Relaxed point defects in K3SiPo3 (C2/c)

Each is one defect in a periodic cell, named by the atoms that it adds and removes. Nearby atoms may have rearranged, and its site needn't be the most stable one. Unless it was free, the lattice is the bulk crystal's, which may come from another functional.

One interstitial H atom (HK24Po24Si8, charge -1), loosely relaxed in r2SCAN+rVV10:
57
Lattice="0 -13.6497 0 -7.0671 -6.8249 -9.7316 9.0617 -6.8249 -9.7351" pbc="T T T"
K 1.712 -21.865 -17.063
K 1.714 -12.393 -17.034
K 0.275 -17.701 -15.935
Po 2.99 -15.283 -15.321
Si -1.404 -23.806 -14.993
Po 3.404 -19.477 -14.91
Po -0.344 -21.493 -14.289
Si 4.459 -17.153 -14.237
Po 0.063 -12.025 -13.916
K 2.819 -9.615 -13.257
Po -1.778 -16.909 -12.74
K 5.065 -13.449 -12.66
Po 6.228 -10.078 -12.693
K -3.109 -20.227 -12.562
K 1.26 -19.072 -12.171
K 1.257 -14.994 -12.237
K 5.724 -20.223 -11.862
K -2.432 -13.412 -11.771
Po 4.331 -16.902 -11.611
Po -3.711 -10.047 -11.548
K 7.795 -16.413 -11.06
K -0.093 -9.71 -10.928
Po 2.604 -12.327 -10.52
Po -5.63 -18.872 -10.388
Si -1.9 -17.122 -10.106
Po 3.003 -7.669 -10.101
Po -5.207 -14.649 -10.039
Si 5.84 -10.301 -10.012
Po -0.854 -19.438 -9.429
Po 7.143 -12.604 -9.432
Si -4.166 -16.972 -9.333
Si 3.382 -10.169 -9.157
Po -0.417 -15.225 -9.088
Po 7.521 -8.438 -9.064
H 1.88 -10.089 -8.789
K -5.806 -10.851 -8.465
K 2.287 -17.698 -8.442
Po 5.76 -17.224 -7.892
Po -2.286 -10.389 -7.938
K 4.458 -13.875 -7.657
K -3.589 -7.047 -7.705
K 0.868 -12.237 -7.433
K 0.909 -8.197 -7.365
K -2.911 -13.874 -6.949
K 5.077 -7.076 -6.93
Po -4.291 -17.205 -6.704
Po 3.904 -10.435 -6.527
K -0.813 -17.668 -6.145
Po 1.918 -15.242 -5.507
Si -2.345 -10.178 -5.306
Po 2.352 -5.795 -5.102
Po -1.255 -7.857 -4.655
Si 3.411 -3.462 -4.453
Po -0.847 -12.071 -4.305
K 1.831 -9.627 -3.589
K 0.235 -14.973 -2.382
K 0.198 -5.364 -2.395
